Relaxed surfaces of Sc2BAs3O12 (P63/m)

Miller indices refer to the conventional cell with roughly a = 8.5 Å, c = 7.9 Å. A slab's termination, or an adsorbate's site, needn't be the most stable one. Unless it was free, the lattice is the bulk crystal's, which may come from another functional.

A (0001) slab (12 As, 4 B, 48 O and 8 Sc atoms), relaxed in r2SCAN:
72
Lattice="8.4252 0 0 -4.2126 7.2965 0 0 0 31.5784" pbc="T T F"
Sc 0 4.864 7.9
O -0.469 3.105 8.449
O 1.759 5.338 8.449
O -1.289 6.151 8.449
O 1.262 0.517 9.838
O 7.347 0.835 9.838
O 4.029 5.945 9.838
B 0 0 9.856
O 3.94 0.83 10.019
As -1.113 2.571 9.956
O 5.737 2.997 10.019
O 2.961 3.47 10.019
As 2.543 5.047 9.956
As -1.43 6.975 9.956
O -0.111 3.132 11.151
O 1.556 5.634 11.151
O -1.445 5.827 11.151
Sc 4.213 2.432 11.338
Sc 0 4.864 12.254
O 5.581 1.341 12.466
O 2.584 1.793 12.466
O 4.473 4.162 12.466
B 0 0 13.831
As 5.638 0.37 13.804
O 0.208 1.348 13.828
As 1.714 2.229 13.804
O 1.117 3.81 13.758
O -1.472 4.424 13.758
As 5.286 4.698 13.804
O -3.15 6.442 13.828
O 0.355 6.359 13.758
O 2.941 6.803 13.828
O 5.477 1.21 15.228
O 2.522 1.949 15.228
O 4.639 4.138 15.228
Sc 0 4.864 15.369
Sc 4.213 2.432 16.21
O -0.427 3.159 16.35
O 1.691 5.348 16.35
O -1.264 6.087 16.35
B 0 0 17.747
O 1.271 0.493 17.75
O 3.858 0.938 17.821
O 7.362 0.854 17.75
As -1.073 2.599 17.775
O 5.684 2.872 17.821
O 3.096 3.487 17.821
As 2.499 5.068 17.775
O 4.004 5.949 17.75
As -1.426 6.926 17.775
O -0.261 3.134 19.112
O 1.629 5.503 19.112
O -1.368 5.955 19.112
Sc 4.213 2.432 19.325
Sc 0 4.864 20.24
O 5.658 1.47 20.428
O 2.657 1.662 20.428
O 4.324 4.165 20.428
As 5.642 0.322 21.623
As 1.67 2.249 21.623
O 1.251 3.827 21.559
O -1.524 4.3 21.559
As 5.325 4.726 21.623
O 0.273 6.467 21.559
B 0 0 21.722
O 0.184 1.352 21.74
O -3.134 6.462 21.74
O 2.95 6.78 21.74
O 5.502 1.146 23.129
O 2.454 1.959 23.129
O 4.682 4.192 23.129
Sc 4.213 2.432 23.678

A (10-12) slab (18 As, 6 B, 72 O and 12 Sc atoms), relaxed in r2SCAN:
108
Lattice="8.4252 0 0 0 16.6104 0 0 0 27.3049" pbc="T T F"
O 4.028 15.1 7.412
O 2.363 5.991 7.84
O 0.771 8.353 8.324
O 5.261 3.821 8.849
As 3.374 15.649 8.77
As 1.541 6.931 8.85
O 1.727 15.987 8.882
O 4.095 0.484 9.397
O 7.287 11.299 9.421
Sc 0.226 9.824 9.503
O 0.116 6.127 9.558
O 8.228 13.924 9.644
O 5.641 13.496 9.783
O 1.804 10.929 9.938
Sc 4.296 2.291 9.992
As 5.548 4.944 10.068
O 5.318 6.602 10.084
O 3.458 14.37 10.064
B 8.389 4.933 10.165
O 2.433 7.461 10.233
As 7.161 12.788 10.195
B 4.351 13.372 10.22
Sc 0.262 15.85 10.179
O 1.02 4.075 10.374
O 0.301 1.355 10.488
O 7.147 4.562 10.643
O 4.051 12.187 10.898
O 6.722 16.034 11.015
Sc 4.067 7.862 11.141
O 8.139 8.77 11.109
O 4.498 4.276 11.194
As 1.058 2.586 11.286
As 2.673 11.257 11.323
O 2.737 2.36 11.393
O 5.362 1.814 11.705
O 1.241 15.234 11.796
O 3.315 9.796 11.878
O 7.264 12.541 11.864
As 6.012 0.317 12.201
O 5.653 8.992 12.261
As 7.306 8.867 12.543
O 1.762 11.994 12.501
O 4.541 16.124 12.723
O 0.426 2.87 12.8
Sc 4.165 3.308 12.95
O 3.727 7.346 13.09
O 2.729 4.706 13.305
O 7.289 7.347 13.4
Sc 8.394 12.061 13.434
As 1.513 15.322 13.413
O 6.954 0.596 13.542
O 1.164 6.957 13.507
O 7.902 10.081 13.505
B 4.315 15.005 13.462
O 5.684 4.364 13.763
B 8.323 6.565 13.843
O 4.736 11.489 13.8
O 3.049 14.613 13.798
As 2.7 6.248 13.892
Sc 4.244 9.509 13.871
O 5.349 14.223 13.905
O 1.484 0.254 14
O 0.485 14.224 14.215
Sc 0.047 1.652 14.355
O 3.787 2.09 14.505
O 8.097 5.446 14.582
O 2.45 9.576 14.804
As 5.332 12.703 14.762
O 6.985 12.578 15.044
As 6.625 4.643 15.104
O 5.373 9.029 15.441
O 0.897 11.773 15.427
O 2.972 6.336 15.509
O 7.276 3.145 15.6
O 1.475 2.599 15.912
As 3.154 2.374 16.019
As 1.54 10.313 15.982
O 8.139 0.684 16.111
O 4.499 12.8 16.196
Sc 0.145 13.708 16.164
O 5.916 5.536 16.29
O 0.162 9.383 16.407
O 5.491 0.398 16.662
O 3.911 3.605 16.817
O 3.192 0.885 16.931
B 4.249 0.027 17.14
Sc 3.951 5.719 17.126
B 8.287 8.198 17.085
As 5.477 8.782 17.11
O 1.78 14.109 17.072
As 7.09 0.016 17.237
O 0.754 7.2 17.241
O 7.32 14.968 17.221
Sc 8.342 2.668 17.313
O 2.408 10.641 17.367
O 6.997 8.074 17.522
O 4.41 7.646 17.661
O 4.097 15.443 17.747
Sc 3.987 11.745 17.802
O 0.117 4.476 17.908
O 5.351 10.271 17.884
O 2.486 5.583 18.423
O 7.377 1.138 18.456
As 0.839 5.921 18.535
As 2.671 14.639 18.455
O 3.441 13.217 18.981
O 1.85 15.579 19.465
O 0.185 6.47 19.893

A (10-11) slab (12 As, 4 B, 48 O and 8 Sc atoms), relaxed in r2SCAN:
72
Lattice="8.4252 0 0 4.2126 10.7792 0 0 0 25.5681" pbc="T T F"
O 5.459 7.839 7.586
O 4.059 4.86 8.247
O 9.762 4.672 8.4
O 7.414 5.261 8.392
O 7.143 9.909 8.408
Sc 5.615 6.022 8.562
O 2.926 2.348 8.652
As 5.779 9.041 8.707
B 8.429 4.459 8.758
O 9.867 10.084 8.911
As 2.827 3.978 8.999
Sc 4.187 0.69 9.086
O 5.721 2.092 9.252
O 11.265 7.601 9.338
O 4.621 10.066 9.336
O 8.21 3.323 9.545
As 10.386 8.841 9.903
O 5.984 7.648 9.971
As 6.709 2.903 10.299
O 8.799 8.312 10.567
O 2.929 4.282 10.65
O 5.931 4.31 10.841
O 3.683 0.469 10.984
Sc 4.233 10.771 11.219
O 11.064 9.617 11.288
O 7.278 1.886 11.529
B 8.623 7.368 11.502
As 5.87 7.795 11.728
O 9.625 6.522 11.879
O 5.615 9.404 11.926
O 1.407 1.503 12.066
Sc 4.276 4.471 12.114
O 4.735 6.653 12.163
O 7.414 7.196 12.164
As 3.061 1.257 12.307
O 3.975 2.58 12.726
O 8.662 4.161 12.843
As 9.576 5.484 13.262
O 7.903 0.088 13.405
O 9.437 10.325 13.404
Sc 8.362 2.27 13.454
O 2.806 5.239 13.502
O 11.235 8.117 13.642
O 3.013 0.22 13.689
As 10.98 9.726 13.841
O 5.36 4.856 14.039
B 8.227 10.153 14.066
Sc 4.192 6.75 14.349
O 5.786 7.903 14.28
O 8.955 6.272 14.584
O 6.707 2.432 14.727
O 1.284 2.459 14.918
O 8.052 9.208 15.001
As 5.929 3.838 15.269
O 10.867 9.872 15.597
As 6.464 8.679 15.665
O 4.428 3.418 16.023
O 3.804 7.455 16.232
O 5.585 9.92 16.23
O 6.917 4.649 16.316
Sc 8.451 6.051 16.483
As 1.386 2.763 16.57
O 6.984 7.436 16.657
B 4.208 2.282 16.81
O 9.712 4.394 16.916
As 11.072 8.479 16.861
Sc 7.022 0.719 17.006
O 5.224 1.48 17.176
O 2.875 2.069 17.168
O 9.707 7.611 17.16
O 8.579 1.881 17.321
O 11.391 9.682 17.982

A (11-22) slab (24 As, 8 B, 96 O and 16 Sc atoms), relaxed in r2SCAN:
144
Lattice="11.5731 0 0 0 14.5929 0 0 0 28.1896" pbc="T T F"
O 9.181 8.592 7.572
O 9.233 6.211 8.191
O 7.781 13.445 8.293
O 1.779 9.113 8.379
B 9.152 7.569 8.45
O 7.021 9.814 8.455
O 9.695 0.939 8.712
O 6.807 5.1 8.803
O 9.173 3.635 8.864
As 8.651 9.68 9.019
O 10.048 10.665 9.013
O 0.907 1.286 9.179
Sc 10.74 2.48 9.246
As 8.436 5.078 9.215
O 3.102 4.408 9.334
As 8.77 14.237 9.282
Sc 5.054 4.701 9.679
O 8.916 8.041 9.735
As 2.294 9.625 9.812
O 0.369 4.071 9.854
O 3.962 9.73 10.1
Sc 5.96 9.912 10.138
Sc 11.12 11.846 10.126
O 9.885 13.345 10.207
O 1.609 11.138 10.331
As 1.824 4.673 10.391
O 1.803 6.409 10.405
O 7.856 0.545 10.556
O 5.495 3.057 10.626
O 8.034 10.338 10.578
As 1.117 0.658 10.685
O 1.023 13.601 10.807
O 8.61 5.397 10.855
O 4.923 6.096 11.057
B 1.203 7.362 11.196
O 1.602 8.653 11.152
O 6.552 13.267 11.242
B 6.835 0.015 11.256
O 11.102 1.548 11.368
O 6.528 8.307 11.437
O 2.406 1.247 11.541
O 2.205 4.116 11.937
O 3.946 12.678 11.921
O 6.037 0.807 12.065
As 6.004 2.526 12.123
O 0.233 6.937 12.076
O 5.984 10.837 12.063
As 5.772 7.006 12.171
O 11.347 11.589 12.18
Sc 2.018 12.179 12.173
As 5.532 12.424 12.375
O 9.742 8.773 12.47
Sc 7.964 9.753 12.467
O 7.466 3.158 12.559
Sc 8.445 4.938 12.768
As 10.895 2.159 13.003
Sc 2.659 2.515 13.081
O 10.307 3.716 13.063
O 6.786 6.073 13.092
O 4.77 2.817 13.235
As 10.733 7.678 13.219
O 4.601 7.8 13.176
O 8.738 11.483 13.213
O 2.315 10.542 13.301
As 10.312 11.919 13.471
O 10.379 13.668 13.463
O 9.872 6.293 13.703
O 1.685 13.538 13.7
O 9.655 1.284 13.82
O 0.776 2.014 13.756
O 5.905 12.909 13.911
B 3.694 7.358 14.086
B 9.558 14.531 14.103
O 7.347 8.981 14.278
O 0.903 5.282 14.434
O 3.597 6.012 14.37
O 3.38 1.003 14.487
O 11.567 8.352 14.49
O 2.873 8.221 14.726
As 2.94 9.971 14.718
O 10.936 11.347 14.889
O 8.482 4.48 14.954
O 4.514 10.407 14.977
O 8.651 14.09 15.014
As 2.519 14.211 14.971
O 6.466 1.223 15.098
O 2.945 3.581 15.127
Sc 10.593 4.781 15.109
As 2.356 5.138 15.187
Sc 4.807 2.358 15.422
O 5.786 4.139 15.63
Sc 5.288 12.137 15.723
O 3.509 13.116 15.719
As 7.719 9.465 15.815
As 7.48 0.291 16.018
Sc 11.234 9.71 16.017
O 1.905 10.301 16.009
O 1.446 0.36 16.113
As 7.248 4.771 16.066
O 7.215 6.49 16.125
O 7.268 11.053 16.127
O 11.046 3.181 16.253
O 9.306 9.212 16.269
O 10.846 6.05 16.648
O 2.149 5.749 16.821
O 6.724 13.583 16.753
B 6.417 7.281 16.933
O 6.7 8.622 16.948
O 0.076 13.237 17.038
B 0.475 14.528 16.994
O 8.329 1.2 17.132
O 4.642 1.899 17.334
O 0.655 8.288 17.383
As 0.562 6.639 17.504
O 7.757 4.24 17.564
O 5.396 6.751 17.634
O 5.218 11.551 17.611
O 11.449 0.887 17.784
As 11.428 2.623 17.798
O 0.069 10.751 17.858
O 3.367 8.545 17.983
Sc 2.132 10.043 18.064
Sc 7.292 11.977 18.052
O 9.29 12.16 18.09
O 1.309 3.225 18.335
As 10.958 12.264 18.377
Sc 8.198 2.595 18.511
O 4.336 13.848 18.454
O 10.15 2.888 18.856
Sc 2.512 4.817 18.943
As 4.482 7.653 18.907
As 4.816 2.218 18.975
O 0.771 6.01 19.01
O 3.204 11.225 19.176
As 4.601 12.209 19.171
O 4.079 3.662 19.326
O 6.445 2.196 19.387
O 3.556 6.358 19.478
O 6.231 12.076 19.734
B 4.1 14.32 19.739
O 11.472 12.777 19.81
O 5.471 8.444 19.897
O 4.019 1.085 19.998
O 4.07 13.297 20.618
